Relaxed crystal structures

Pb2CdO2Cl2 (C2/m), relaxed in r2SCAN+rVV10:
{"group": "C2/m", "cell": {"a": 12.288, "b": 3.807, "c": 7.676, "beta": 123.51}, "sites": [["Pb", "4i", 0.183, 0, 0.7587], ["Cd", "2a", 0, 0, 0], ["O", "4i", 0.1947, 0, 0.0688], ["Cl", "4i", 0.432, 0, 0.7014]]}

In2O2ICl (Pmm2), relaxed in r2SCAN+rVV10:
{"group": "Pmm2", "cell": {"a": 3.684, "b": 4.053, "c": 8.752}, "sites": [["In", "1b", 0, 0.5, 0.111], ["In", "1c", 0.5, 0, 0.8857], ["O", "1a", 0, 0, 0.0331], ["O", "1d", 0.5, 0.5, 0.9596], ["I", "1d", 0.5, 0.5, 0.3582], ["Cl", "1a", 0, 0, 0.6819]]}

In2ONCl (R-3m), relaxed in r2SCAN+rVV10:
{"group": "R-3m", "cell": {"a": 3.571, "c": 45.462}, "sites": [["In", "6c", 0, 0, 0.4287], ["In", "6c", 0, 0, 0.6981], ["N", "6c", 0, 0, 0.7439], ["O", "6c", 0, 0, 0.3527], ["Cl", "6c", 0, 0, 0.1335]]}

Zn7O6Cl2 (P-4m2), relaxed in r2SCAN+rVV10:
{"group": "P-4m2", "cell": {"a": 3.316, "c": 18.719}, "sites": [["Zn", "1a", 0, 0, 0], ["Zn", "2f", 0.5, 0.5, 0.1145], ["Zn", "2e", 0, 0, 0.229], ["Zn", "2f", 0.5, 0.5, 0.3444], ["O", "2g", 0, 0.5, 0.0572], ["O", "2g", 0, 0.5, 0.8282], ["O", "2g", 0, 0.5, 0.2863], ["Cl", "2g", 0, 0.5, 0.5753]]}

Pb2HgO2Cl2 (C2/m), relaxed in r2SCAN+rVV10:
{"group": "C2/m", "cell": {"a": 11.723, "b": 3.907, "c": 7.841, "beta": 123.06}, "sites": [["Pb", "4i", 0.18, 0, 0.753], ["Hg", "2a", 0, 0, 0], ["O", "4i", 0.1933, 0, 0.0654], ["Cl", "4i", 0.4314, 0, 0.6619]]}
